Relaxed structures from a DFT study of these cases:
- a 2-atom W cluster on TiN(111), with a full layer of O in the places of the next N
- a single W adatom on TiN(111), with a full layer of O in the places of the next N
- a 3-atom W cluster on TiN(111), with a full layer of O in the places of the next N
- a 4-atom W cluster on TiN(111), with a full layer of O in the places of the next N
- a 5-atom W cluster on TiN(111), with a full layer of O in the places of the next N
- a 6-atom W cluster on TiN(111), with a full layer of O in the places of the next N

They can include metastable forms and reference structures, such as a clean host or a free molecule. Learned potentials proposed many of the starting structures, and made any amorphous part.

A slab (N36O24Ti48W5, net moment 0.9 μB), relaxed in RPBE with the first 48 atoms held:
113
Lattice="10.3475 0 0 -5.1737 8.9612 0 0 0 27.7" pbc="T T F"
O 1.725 0 2
O 6.898 0 2
O -0.862 1.494 2
O 4.311 1.494 2
O 1.725 2.987 2
O 6.898 2.987 2
O -0.862 4.481 2
O 4.311 4.481 2
O -3.449 5.974 2
O 1.725 5.974 2
O -0.862 7.468 2
O 4.311 7.468 2
Ti 3.449 0 2.95
Ti 8.623 0 2.95
Ti 0.862 1.494 2.95
Ti 6.036 1.494 2.95
Ti -1.725 2.987 2.95
Ti 3.449 2.987 2.95
Ti 0.862 4.481 2.95
Ti 6.036 4.481 2.95
Ti -1.725 5.974 2.95
Ti 3.449 5.974 2.95
Ti -4.312 7.468 2.95
Ti 0.862 7.468 2.95
N 0 0 4.17
N 5.174 0 4.17
N 2.587 1.494 4.17
N 7.761 1.494 4.17
N 0 2.987 4.17
N 5.174 2.987 4.17
N -2.587 4.481 4.17
N 2.587 4.481 4.17
N 0 5.974 4.17
N 5.174 5.974 4.17
N -2.587 7.468 4.17
N 2.587 7.468 4.17
Ti 1.725 0 5.389
Ti 6.898 0 5.389
Ti -0.862 1.494 5.389
Ti 4.311 1.494 5.389
Ti 1.725 2.987 5.389
Ti 6.898 2.987 5.389
Ti -0.862 4.481 5.389
Ti 4.311 4.481 5.389
Ti -3.449 5.974 5.389
Ti 1.725 5.974 5.389
Ti -0.862 7.468 5.389
Ti 4.311 7.468 5.389
N 3.451 0.01 6.649
N 0.867 1.492 6.647
N 6.03 1.495 6.649
N 3.447 2.991 6.646
N 8.623 2.978 6.645
N 0.861 4.48 6.643
N 6.036 4.474 6.641
N -1.726 5.971 6.641
N 3.448 5.974 6.641
N -4.306 7.468 6.64
N 0.858 7.474 6.641
N 3.453 8.959 6.645
Ti 2.594 1.513 7.915
Ti 7.751 1.478 7.889
Ti 0.003 2.986 7.891
Ti 5.162 2.988 7.905
Ti 2.579 4.483 7.881
Ti 7.759 4.471 7.87
Ti 0.002 5.981 7.876
Ti 5.179 5.973 7.878
Ti -2.572 7.477 7.879
Ti 2.575 7.466 7.88
Ti -5.169 8.956 7.882
Ti 0.002 8.956 7.897
N 1.723 0.004 9.15
N 6.898 0.006 9.14
N -0.857 1.493 9.144
N 6.902 2.991 9.144
N -0.865 4.467 9.118
N 4.322 4.465 9.132
N 1.717 5.973 9.119
N 6.878 5.974 9.12
N -0.871 7.479 9.126
N 4.325 7.478 9.117
N 4.312 1.499 9.164
N 1.732 2.979 9.151
Ti 0.865 4.444 10.316
Ti -1.77 5.971 10.283
Ti 3.495 5.97 10.268
Ti 0.858 7.472 10.274
Ti 3.42 0.008 10.373
Ti 8.632 0.016 10.353
Ti 0.868 1.498 10.428
Ti 6.043 1.526 10.37
Ti 3.459 2.986 10.404
Ti 8.618 2.98 10.411
Ti 6.038 4.476 10.418
Ti -4.3 7.47 10.417
O 2.584 1.506 11.401
O 7.773 1.485 11.382
O -0.009 2.989 11.382
O 5.177 3.007 11.4
O -2.578 4.484 11.386
O -0.092 5.914 11.419
O 5.181 5.982 11.371
O 2.616 7.402 11.411
O -2.571 7.452 11.387
O 5.173 8.951 11.384
O 5.206 0.027 11.604
O 2.564 4.646 11.582
W 2.132 6.147 13.12
W -0.307 6.148 13.483
W 0.37 8.396 13.549
W 2.552 8.242 14.52
W 1.363 6.371 15.388

A slab (N36O24Ti48W5, net moment 0.8 μB), relaxed in PBEsol with the first 48 atoms held:
113
Lattice="10.3475 0 0 -5.1737 8.9612 0 0 0 27.7" pbc="T T F"
O 1.725 0 2
O 6.898 0 2
O -0.862 1.494 2
O 4.311 1.494 2
O 1.725 2.987 2
O 6.898 2.987 2
O -0.862 4.481 2
O 4.311 4.481 2
O -3.449 5.974 2
O 1.725 5.974 2
O -0.862 7.468 2
O 4.311 7.468 2
Ti 3.449 0 2.95
Ti 8.623 0 2.95
Ti 0.862 1.494 2.95
Ti 6.036 1.494 2.95
Ti -1.725 2.987 2.95
Ti 3.449 2.987 2.95
Ti 0.862 4.481 2.95
Ti 6.036 4.481 2.95
Ti -1.725 5.974 2.95
Ti 3.449 5.974 2.95
Ti -4.312 7.468 2.95
Ti 0.862 7.468 2.95
N 0 0 4.17
N 5.174 0 4.17
N 2.587 1.494 4.17
N 7.761 1.494 4.17
N 0 2.987 4.17
N 5.174 2.987 4.17
N -2.587 4.481 4.17
N 2.587 4.481 4.17
N 0 5.974 4.17
N 5.174 5.974 4.17
N -2.587 7.468 4.17
N 2.587 7.468 4.17
Ti 1.725 0 5.389
Ti 6.898 0 5.389
Ti -0.862 1.494 5.389
Ti 4.311 1.494 5.389
Ti 1.725 2.987 5.389
Ti 6.898 2.987 5.389
Ti -0.862 4.481 5.389
Ti 4.311 4.481 5.389
Ti -3.449 5.974 5.389
Ti 1.725 5.974 5.389
Ti -0.862 7.468 5.389
Ti 4.311 7.468 5.389
N 3.451 0.009 6.602
N 8.627 -0.001 6.6
N 0.867 1.49 6.6
N 6.03 1.497 6.603
N 3.448 2.99 6.602
N 8.623 2.98 6.599
N 0.863 4.479 6.597
N 6.034 4.476 6.596
N -1.727 5.971 6.592
N 3.449 5.975 6.599
N -4.309 7.467 6.597
N 0.86 7.476 6.595
Ti 5.177 -0.001 7.817
Ti 2.59 1.509 7.836
Ti 7.752 1.48 7.815
Ti 0.004 2.982 7.808
Ti 5.164 2.994 7.83
Ti 2.58 4.485 7.809
Ti 7.758 4.473 7.798
Ti 0.001 5.982 7.791
Ti 5.179 5.971 7.81
Ti -2.575 7.476 7.801
Ti 2.576 7.471 7.802
Ti -5.169 8.954 7.812
N 1.719 0.001 9.041
N 6.9 0.01 9.031
N -0.86 1.491 9.039
N 1.734 2.973 9.037
N 6.903 2.996 9.038
N -0.867 4.462 9.002
N 4.321 4.468 9.034
N 1.72 5.975 9.015
N 6.878 5.974 9.017
N -0.87 7.484 9.009
N 4.324 7.476 9.021
N 4.31 1.504 9.051
Ti -1.765 5.97 10.131
Ti 0.864 7.478 10.126
Ti 3.41 0.011 10.228
Ti 8.632 0.012 10.234
Ti 6.044 1.538 10.229
Ti 0.859 4.418 10.164
Ti 3.508 5.97 10.165
Ti 0.863 1.493 10.287
Ti 3.457 2.991 10.268
Ti 8.615 2.98 10.274
Ti 6.044 4.478 10.281
Ti -4.291 7.468 10.277
O 2.584 1.501 11.23
O 7.768 1.486 11.219
O -0.008 2.99 11.211
O 5.176 3.006 11.233
O -2.556 4.5 11.231
O -0.055 5.914 11.227
O 5.181 5.981 11.212
O -2.542 7.439 11.241
O 2.605 7.412 11.248
O 5.172 8.949 11.219
O 5.176 0.047 11.392
O 2.519 4.63 11.4
W 1.775 6.118 12.765
W -0.622 6.234 13.223
W 0.192 8.416 13.294
W 2.361 8.116 14.17
W 1.077 6.348 15.043

A slab (N36O24Ti48W6, net moment 0.1 μB), relaxed in r2SCAN+rVV10 with the first 48 atoms held:
114
Lattice="10.3475 0 0 -5.1737 8.9612 0 0 0 27.7" pbc="T T F"
O 1.725 0 2
O 6.898 0 2
O -0.862 1.494 2
O 4.311 1.494 2
O 1.725 2.987 2
O 6.898 2.987 2
O -0.862 4.481 2
O 4.311 4.481 2
O -3.449 5.974 2
O 1.725 5.974 2
O -0.862 7.468 2
O 4.311 7.468 2
Ti 3.449 0 2.95
Ti 8.623 0 2.95
Ti 0.862 1.494 2.95
Ti 6.036 1.494 2.95
Ti -1.725 2.987 2.95
Ti 3.449 2.987 2.95
Ti 0.862 4.481 2.95
Ti 6.036 4.481 2.95
Ti -1.725 5.974 2.95
Ti 3.449 5.974 2.95
Ti -4.312 7.468 2.95
Ti 0.862 7.468 2.95
N 0 0 4.17
N 5.174 0 4.17
N 2.587 1.494 4.17
N 7.761 1.494 4.17
N 0 2.987 4.17
N 5.174 2.987 4.17
N -2.587 4.481 4.17
N 2.587 4.481 4.17
N 0 5.974 4.17
N 5.174 5.974 4.17
N -2.587 7.468 4.17
N 2.587 7.468 4.17
Ti 1.725 0 5.389
Ti 6.898 0 5.389
Ti -0.862 1.494 5.389
Ti 4.311 1.494 5.389
Ti 1.725 2.987 5.389
Ti 6.898 2.987 5.389
Ti -0.862 4.481 5.389
Ti 4.311 4.481 5.389
Ti -3.449 5.974 5.389
Ti 1.725 5.974 5.389
Ti -0.862 7.468 5.389
Ti 4.311 7.468 5.389
N 0.86 1.494 6.613
N 6.035 1.492 6.614
N -1.719 2.988 6.616
N 3.447 2.988 6.616
N 0.866 4.486 6.616
N 6.04 4.478 6.612
N -1.717 5.974 6.612
N 3.445 5.975 6.615
N 0.857 7.468 6.616
N 6.033 7.467 6.611
N -1.728 8.959 6.612
N 3.447 8.96 6.611
Ti 5.163 0.006 7.834
Ti 2.59 1.493 7.843
Ti 7.763 1.497 7.837
Ti 5.169 2.988 7.849
Ti -2.581 4.486 7.822
Ti 2.594 4.481 7.849
Ti 5.168 5.962 7.828
Ti -2.594 7.453 7.845
Ti 2.575 7.471 7.848
Ti 5.171 8.958 7.827
Ti 0.013 2.998 7.85
Ti 0 5.971 7.863
N 1.719 0.012 9.049
N 4.315 1.481 9.065
N 9.471 1.488 9.061
N 1.715 2.991 9.071
N 6.913 2.986 9.051
N -0.868 4.483 9.084
N 4.307 4.488 9.062
N -3.436 5.989 9.053
N 1.716 5.967 9.073
N -0.854 7.464 9.067
N 4.308 7.476 9.059
N 1.734 8.942 9.064
Ti 6.079 1.445 10.228
Ti 3.442 2.974 10.187
Ti 6.059 4.518 10.16
Ti 3.424 6.01 10.237
Ti -4.282 7.521 10.247
Ti -1.745 8.915 10.236
Ti 8.623 0.005 10.333
Ti 0.796 1.502 10.255
Ti -1.705 2.971 10.282
Ti 0.83 4.479 10.295
Ti -1.695 6.005 10.295
Ti 0.884 7.434 10.292
O 5.251 2.978 11.183
O 2.517 1.446 11.342
O 7.762 1.489 11.261
O 0.002 2.985 11.284
O 0 5.971 11.291
O 5.168 6.041 11.343
O -2.609 7.462 11.271
O 2.593 7.473 11.285
O 5.17 8.955 11.269
O 2.629 4.471 11.445
O 7.728 4.502 11.429
O -0.029 8.951 11.412
W 5.323 2.916 13.172
W 4.899 0.495 13.349
W 2.925 1.607 13.283
W 3.215 4.12 13.327
W 5.214 5.639 13.293
W 7.183 4.502 13.365

A slab (N36O24Ti48W6), relaxed in r2SCAN+rVV10 with the first 48 atoms held:
114
Lattice="10.3475 0 0 -5.1737 8.9612 0 0 0 27.7" pbc="T T F"
O 1.725 0 2
O 6.898 0 2
O -0.862 1.494 2
O 4.311 1.494 2
O 1.725 2.987 2
O 6.898 2.987 2
O -0.862 4.481 2
O 4.311 4.481 2
O -3.449 5.974 2
O 1.725 5.974 2
O -0.862 7.468 2
O 4.311 7.468 2
Ti 3.449 0 2.95
Ti 8.623 0 2.95
Ti 0.862 1.494 2.95
Ti 6.036 1.494 2.95
Ti -1.725 2.987 2.95
Ti 3.449 2.987 2.95
Ti 0.862 4.481 2.95
Ti 6.036 4.481 2.95
Ti -1.725 5.974 2.95
Ti 3.449 5.974 2.95
Ti -4.312 7.468 2.95
Ti 0.862 7.468 2.95
N 0 0 4.17
N 5.174 0 4.17
N 2.587 1.494 4.17
N 7.761 1.494 4.17
N 0 2.987 4.17
N 5.174 2.987 4.17
N -2.587 4.481 4.17
N 2.587 4.481 4.17
N 0 5.974 4.17
N 5.174 5.974 4.17
N -2.587 7.468 4.17
N 2.587 7.468 4.17
Ti 1.725 0 5.389
Ti 6.898 0 5.389
Ti -0.862 1.494 5.389
Ti 4.311 1.494 5.389
Ti 1.725 2.987 5.389
Ti 6.898 2.987 5.389
Ti -0.862 4.481 5.389
Ti 4.311 4.481 5.389
Ti -3.449 5.974 5.389
Ti 1.725 5.974 5.389
Ti -0.862 7.468 5.389
Ti 4.311 7.468 5.389
N 3.455 0.003 6.609
N 8.62 0.006 6.619
N 0.861 1.492 6.617
N 6.035 1.496 6.617
N -1.719 2.984 6.609
N 3.446 2.982 6.619
N 0.863 4.474 6.613
N 6.035 4.481 6.613
N -1.721 5.974 6.609
N 3.439 5.974 6.613
N -4.312 7.468 6.613
N 0.863 7.475 6.613
Ti 5.17 2.999 7.84
Ti -2.581 4.474 7.819
Ti 2.588 4.475 7.84
Ti 0.014 5.974 7.837
Ti 5.149 5.974 7.831
Ti -2.581 7.474 7.819
Ti 2.588 7.474 7.84
Ti 5.171 8.95 7.84
Ti 5.17 0.005 7.852
Ti 2.577 1.476 7.86
Ti 7.751 1.511 7.86
Ti -0.004 2.982 7.852
N -3.443 5.974 9.033
N 1.738 0.022 9.057
N 6.895 0.001 9.069
N -0.862 1.505 9.08
N 4.311 1.483 9.08
N 1.721 2.986 9.069
N 6.912 2.966 9.057
N -0.87 4.469 9.058
N 4.297 4.47 9.058
N 1.728 5.974 9.071
N -0.87 7.48 9.058
N 4.297 7.479 9.058
Ti 8.607 0.046 10.248
Ti 3.433 2.941 10.248
Ti 6.053 4.427 10.162
Ti -1.663 5.974 10.235
Ti 3.445 5.974 10.207
Ti -4.295 7.522 10.162
Ti 0.878 1.528 10.294
Ti 6.052 1.459 10.294
Ti 8.61 3.001 10.328
Ti 0.811 4.473 10.267
Ti 0.812 7.476 10.267
Ti -1.738 8.948 10.328
O 5.236 5.974 11.178
O 2.579 1.476 11.287
O 7.753 1.511 11.287
O -0.008 2.992 11.276
O 0.011 5.974 11.267
O -0.008 8.957 11.276
O 5.182 3.012 11.427
O 2.535 4.442 11.375
O -2.594 4.575 11.355
O -2.594 7.373 11.355
O 2.536 7.506 11.375
O 5.182 8.937 11.427
W 6.562 5.974 12.676
W 5.165 3.859 13.284
W 3 4.789 13.294
W 3 7.16 13.294
W 5.165 8.09 13.284
W 5.126 5.974 14.591

A slab (N36O24Ti48W6, net moment 1.7 μB), relaxed in r2SCAN+rVV10 with the first 48 atoms held:
114
Lattice="10.3475 0 0 -5.1737 8.9612 0 0 0 27.7" pbc="T T F"
O 1.725 0 2
O 6.898 0 2
O -0.862 1.494 2
O 4.311 1.494 2
O 1.725 2.987 2
O 6.898 2.987 2
O -0.862 4.481 2
O 4.311 4.481 2
O -3.449 5.974 2
O 1.725 5.974 2
O -0.862 7.468 2
O 4.311 7.468 2
Ti 3.449 0 2.95
Ti 8.623 0 2.95
Ti 0.862 1.494 2.95
Ti 6.036 1.494 2.95
Ti -1.725 2.987 2.95
Ti 3.449 2.987 2.95
Ti 0.862 4.481 2.95
Ti 6.036 4.481 2.95
Ti -1.725 5.974 2.95
Ti 3.449 5.974 2.95
Ti -4.312 7.468 2.95
Ti 0.862 7.468 2.95
N 0 0 4.17
N 5.174 0 4.17
N 2.587 1.494 4.17
N 7.761 1.494 4.17
N 0 2.987 4.17
N 5.174 2.987 4.17
N -2.587 4.481 4.17
N 2.587 4.481 4.17
N 0 5.974 4.17
N 5.174 5.974 4.17
N -2.587 7.468 4.17
N 2.587 7.468 4.17
Ti 1.725 0 5.389
Ti 6.898 0 5.389
Ti -0.862 1.494 5.389
Ti 4.311 1.494 5.389
Ti 1.725 2.987 5.389
Ti 6.898 2.987 5.389
Ti -0.862 4.481 5.389
Ti 4.311 4.481 5.389
Ti -3.449 5.974 5.389
Ti 1.725 5.974 5.389
Ti -0.862 7.468 5.389
Ti 4.311 7.468 5.389
N 3.44 0 6.612
N 0.853 1.492 6.622
N 6.042 1.491 6.601
N -1.713 2.991 6.616
N 3.439 2.986 6.607
N 0.859 4.481 6.624
N 6.042 4.488 6.605
N -1.718 5.979 6.615
N 3.445 5.974 6.615
N -4.317 7.478 6.616
N 0.864 7.457 6.61
N 3.457 8.96 6.615
Ti 2.572 1.502 7.832
Ti 7.772 1.5 7.814
Ti 5.168 2.997 7.804
Ti -2.578 4.483 7.819
Ti 2.587 4.474 7.841
Ti 5.174 5.976 7.814
Ti -2.603 7.464 7.846
Ti -0.002 8.95 7.803
Ti 10.344 0 7.879
Ti 0.01 2.988 7.894
Ti -0.001 5.975 7.857
Ti 2.584 7.477 7.857
N 4.282 1.471 9.008
N 6.929 2.99 9.014
N 4.293 4.49 9.035
N 1.751 8.918 9.037
N 1.718 0.011 9.091
N 9.476 1.499 9.107
N 1.707 2.984 9.082
N -0.868 4.487 9.096
N -3.437 6.002 9.051
N 1.725 5.974 9.087
N -0.853 7.457 9.07
N 4.322 7.489 9.079
Ti 6.034 1.415 10.056
Ti 6.051 4.516 10.115
Ti 3.414 2.967 10.174
Ti 3.465 6.039 10.242
Ti 8.623 0.026 10.335
Ti 0.844 1.496 10.329
Ti -1.712 3 10.317
Ti 0.853 4.481 10.306
Ti -1.707 5.978 10.319
Ti -4.318 7.491 10.32
Ti 0.866 7.468 10.343
Ti -1.723 8.909 10.261
O 5.232 2.92 11.06
O 5.168 0.058 11.273
O -0.004 3.001 11.29
O -0.002 5.994 11.279
O -2.595 7.455 11.284
O 2.581 7.479 11.274
O 5.165 8.957 11.294
O 7.594 1.584 11.444
O 2.655 4.535 11.411
O 7.664 4.541 11.401
O 5.227 5.918 11.396
O 2.661 1.447 11.481
W 6.137 2.366 12.829
W 3.885 4.208 12.993
W 6.291 4.765 13.141
W 3.724 1.78 13.228
W 5.599 3.326 15.05
W 3.188 3.214 15.084

A slab (N36O24Ti48W6), relaxed in RPBE with the first 48 atoms held:
114
Lattice="10.3475 0 0 -5.1737 8.9612 0 0 0 27.7" pbc="T T F"
O 1.725 0 2
O 6.898 0 2
O -0.862 1.494 2
O 4.311 1.494 2
O 1.725 2.987 2
O 6.898 2.987 2
O -0.862 4.481 2
O 4.311 4.481 2
O -3.449 5.974 2
O 1.725 5.974 2
O -0.862 7.468 2
O 4.311 7.468 2
Ti 3.449 0 2.95
Ti 8.623 0 2.95
Ti 0.862 1.494 2.95
Ti 6.036 1.494 2.95
Ti -1.725 2.987 2.95
Ti 3.449 2.987 2.95
Ti 0.862 4.481 2.95
Ti 6.036 4.481 2.95
Ti -1.725 5.974 2.95
Ti 3.449 5.974 2.95
Ti -4.312 7.468 2.95
Ti 0.862 7.468 2.95
N 0 0 4.17
N 5.174 0 4.17
N 2.587 1.494 4.17
N 7.761 1.494 4.17
N 0 2.987 4.17
N 5.174 2.987 4.17
N -2.587 4.481 4.17
N 2.587 4.481 4.17
N 0 5.974 4.17
N 5.174 5.974 4.17
N -2.587 7.468 4.17
N 2.587 7.468 4.17
Ti 1.725 0 5.389
Ti 6.898 0 5.389
Ti -0.862 1.494 5.389
Ti 4.311 1.494 5.389
Ti 1.725 2.987 5.389
Ti 6.898 2.987 5.389
Ti -0.862 4.481 5.389
Ti 4.311 4.481 5.389
Ti -3.449 5.974 5.389
Ti 1.725 5.974 5.389
Ti -0.862 7.468 5.389
Ti 4.311 7.468 5.389
N 0.86 1.494 6.646
N 6.035 1.493 6.646
N -1.718 2.988 6.648
N 3.447 2.988 6.647
N 0.866 4.486 6.648
N 6.04 4.478 6.644
N -1.719 5.974 6.645
N 3.445 5.975 6.648
N 0.859 7.468 6.649
N 6.033 7.466 6.644
N -1.728 8.959 6.645
N 3.447 8.96 6.644
Ti 5.163 0.008 7.886
Ti 2.591 1.493 7.894
Ti 7.76 1.498 7.892
Ti 0.015 2.999 7.907
Ti 5.168 2.988 7.901
Ti -2.582 4.486 7.873
Ti 2.594 4.48 7.899
Ti 0 5.97 7.915
Ti 5.167 5.96 7.884
Ti -2.595 7.453 7.902
Ti 2.577 7.471 7.905
Ti 5.172 8.958 7.88
N 1.718 0.009 9.123
N 4.313 1.484 9.137
N 9.475 1.491 9.136
N 1.717 2.992 9.144
N 6.912 2.986 9.125
N 4.309 4.487 9.137
N -3.438 5.985 9.126
N 1.716 5.972 9.148
N -0.857 7.464 9.139
N 4.307 7.473 9.134
N 1.734 8.943 9.134
N -0.865 4.484 9.157
Ti 6.08 1.45 10.307
Ti 0.805 1.501 10.349
Ti 3.442 2.978 10.27
Ti 6.063 4.511 10.252
Ti 3.428 6.006 10.337
Ti -4.287 7.517 10.339
Ti -1.742 8.921 10.331
Ti 8.62 0.004 10.42
Ti -1.705 2.969 10.375
Ti 0.827 4.48 10.386
Ti -1.698 6.005 10.384
Ti 0.881 7.439 10.385
O 5.248 2.972 11.341
O 7.763 1.486 11.382
O -0.001 2.986 11.406
O -0.001 5.971 11.414
O -2.607 7.466 11.388
O 2.59 7.472 11.408
O 5.17 8.957 11.394
O 2.537 1.458 11.499
O 5.168 6.022 11.499
O 5.128 0.004 11.575
O 2.637 4.463 11.599
O 7.712 4.509 11.589
W 5.302 2.926 13.352
W 4.885 0.472 13.541
W 2.895 1.59 13.474
W 3.191 4.133 13.51
W 7.199 4.523 13.55
W 5.216 5.671 13.479

A slab (N36O24Ti48W6), relaxed in PBEsol with the first 48 atoms held:
114
Lattice="10.3475 0 0 -5.1737 8.9612 0 0 0 27.7" pbc="T T F"
O 1.725 0 2
O 6.898 0 2
O -0.862 1.494 2
O 4.311 1.494 2
O 1.725 2.987 2
O 6.898 2.987 2
O -0.862 4.481 2
O 4.311 4.481 2
O -3.449 5.974 2
O 1.725 5.974 2
O -0.862 7.468 2
O 4.311 7.468 2
Ti 3.449 0 2.95
Ti 8.623 0 2.95
Ti 0.862 1.494 2.95
Ti 6.036 1.494 2.95
Ti -1.725 2.987 2.95
Ti 3.449 2.987 2.95
Ti 0.862 4.481 2.95
Ti 6.036 4.481 2.95
Ti -1.725 5.974 2.95
Ti 3.449 5.974 2.95
Ti -4.312 7.468 2.95
Ti 0.862 7.468 2.95
N 0 0 4.17
N 5.174 0 4.17
N 2.587 1.494 4.17
N 7.761 1.494 4.17
N 0 2.987 4.17
N 5.174 2.987 4.17
N -2.587 4.481 4.17
N 2.587 4.481 4.17
N 0 5.974 4.17
N 5.174 5.974 4.17
N -2.587 7.468 4.17
N 2.587 7.468 4.17
Ti 1.725 0 5.389
Ti 6.898 0 5.389
Ti -0.862 1.494 5.389
Ti 4.311 1.494 5.389
Ti 1.725 2.987 5.389
Ti 6.898 2.987 5.389
Ti -0.862 4.481 5.389
Ti 4.311 4.481 5.389
Ti -3.449 5.974 5.389
Ti 1.725 5.974 5.389
Ti -0.862 7.468 5.389
Ti 4.311 7.468 5.389
N 3.446 -0.001 6.6
N 0.861 1.495 6.601
N 6.035 1.493 6.602
N -1.719 2.988 6.603
N 3.447 2.988 6.603
N 0.867 4.486 6.602
N 6.04 4.478 6.599
N -1.718 5.975 6.598
N 3.445 5.974 6.603
N 0.858 7.467 6.603
N 6.033 7.467 6.598
N 3.447 8.96 6.598
Ti 5.164 0.006 7.815
Ti 2.589 1.494 7.823
Ti 7.762 1.496 7.815
Ti 0.012 2.998 7.828
Ti 5.17 2.987 7.826
Ti -2.58 4.487 7.801
Ti 2.593 4.48 7.829
Ti -0.001 5.97 7.834
Ti 5.168 5.963 7.808
Ti -2.594 7.454 7.823
Ti 2.578 7.471 7.824
Ti 5.172 8.958 7.805
N 1.718 0.01 9.016
N 4.315 1.483 9.035
N 9.473 1.49 9.027
N 1.715 2.991 9.039
N 6.913 2.985 9.018
N -0.866 4.484 9.049
N 4.308 4.486 9.03
N -3.435 5.992 9.017
N 1.714 5.971 9.038
N -0.856 7.463 9.031
N 4.307 7.474 9.026
N 1.736 8.941 9.027
Ti 3.442 2.977 10.146
Ti 6.063 4.521 10.111
Ti 6.084 1.44 10.188
Ti 0.796 1.503 10.213
Ti -1.706 2.968 10.238
Ti 0.825 4.477 10.247
Ti -1.694 6.008 10.247
Ti 3.425 6.011 10.199
Ti 0.885 7.432 10.245
Ti -4.284 7.522 10.205
Ti -1.747 8.916 10.198
Ti 8.621 0.003 10.28
O 5.258 2.981 11.133
O 7.765 1.486 11.221
O -0.002 2.986 11.24
O 0 5.971 11.244
O -2.607 7.463 11.229
O 2.591 7.472 11.241
O 5.169 8.957 11.226
O 2.527 1.448 11.312
O 5.164 6.028 11.314
O 2.623 4.478 11.407
O 7.719 4.512 11.394
O -0.039 8.944 11.377
W 5.324 2.918 13.106
W 2.935 1.609 13.236
W 5.209 5.63 13.247
W 4.904 0.494 13.293
W 3.225 4.112 13.267
W 7.183 4.502 13.311

A slab (N36O24Ti48W6), relaxed in RPBE with the first 48 atoms held:
114
Lattice="10.3475 0 0 -5.1737 8.9612 0 0 0 27.7" pbc="T T F"
O 1.725 0 2
O 6.898 0 2
O -0.862 1.494 2
O 4.311 1.494 2
O 1.725 2.987 2
O 6.898 2.987 2
O -0.862 4.481 2
O 4.311 4.481 2
O -3.449 5.974 2
O 1.725 5.974 2
O -0.862 7.468 2
O 4.311 7.468 2
Ti 3.449 0 2.95
Ti 8.623 0 2.95
Ti 0.862 1.494 2.95
Ti 6.036 1.494 2.95
Ti -1.725 2.987 2.95
Ti 3.449 2.987 2.95
Ti 0.862 4.481 2.95
Ti 6.036 4.481 2.95
Ti -1.725 5.974 2.95
Ti 3.449 5.974 2.95
Ti -4.312 7.468 2.95
Ti 0.862 7.468 2.95
N 0 0 4.17
N 5.174 0 4.17
N 2.587 1.494 4.17
N 7.761 1.494 4.17
N 0 2.987 4.17
N 5.174 2.987 4.17
N -2.587 4.481 4.17
N 2.587 4.481 4.17
N 0 5.974 4.17
N 5.174 5.974 4.17
N -2.587 7.468 4.17
N 2.587 7.468 4.17
Ti 1.725 0 5.389
Ti 6.898 0 5.389
Ti -0.862 1.494 5.389
Ti 4.311 1.494 5.389
Ti 1.725 2.987 5.389
Ti 6.898 2.987 5.389
Ti -0.862 4.481 5.389
Ti 4.311 4.481 5.389
Ti -3.449 5.974 5.389
Ti 1.725 5.974 5.389
Ti -0.862 7.468 5.389
Ti 4.311 7.468 5.389
N 3.454 0.003 6.643
N 0.861 1.491 6.65
N 6.034 1.496 6.65
N -1.719 2.984 6.643
N 0.863 4.474 6.646
N 6.035 4.481 6.644
N -1.72 5.974 6.642
N 3.439 5.974 6.645
N -4.312 7.468 6.644
N 0.862 7.475 6.646
N 8.619 0.005 6.651
N 3.446 2.982 6.651
Ti 5.17 0.005 7.907
Ti 2.577 1.477 7.916
Ti 7.751 1.51 7.916
Ti -0.004 2.983 7.907
Ti 5.169 3 7.892
Ti -2.582 4.476 7.873
Ti 2.587 4.475 7.893
Ti 0.017 5.974 7.896
Ti 5.152 5.974 7.882
Ti -2.582 7.473 7.873
Ti 2.587 7.473 7.893
Ti 5.169 8.949 7.892
N 1.736 0.022 9.127
N 6.895 0.002 9.146
N 1.722 2.985 9.146
N 6.91 2.965 9.127
N -0.867 4.47 9.133
N 4.297 4.471 9.13
N -3.445 5.974 9.106
N 1.729 5.974 9.147
N -0.867 7.479 9.133
N 4.297 7.477 9.13
N -0.863 1.504 9.155
N 4.31 1.483 9.155
Ti 6.054 4.428 10.247
Ti -4.293 7.521 10.247
Ti 8.61 0.045 10.345
Ti 3.436 2.942 10.345
Ti -1.67 5.974 10.327
Ti 3.443 5.974 10.286
Ti 0.878 1.527 10.386
Ti 6.052 1.46 10.386
Ti 8.612 2.999 10.414
Ti 0.813 4.473 10.362
Ti 0.813 7.475 10.362
Ti -1.736 8.95 10.414
O 5.237 5.974 11.308
O 2.58 1.476 11.41
O 7.753 1.511 11.41
O -0.009 2.99 11.403
O 0.005 5.974 11.39
O -0.009 8.958 11.403
O 2.546 4.446 11.531
O -2.601 4.575 11.493
O -2.601 7.374 11.494
O 2.546 7.502 11.531
O 5.177 3.031 11.583
O 5.177 8.917 11.583
W 6.549 5.974 12.833
W 5.173 3.85 13.478
W 2.993 4.783 13.477
W 2.992 7.165 13.477
W 5.172 8.098 13.478
W 5.133 5.975 14.813
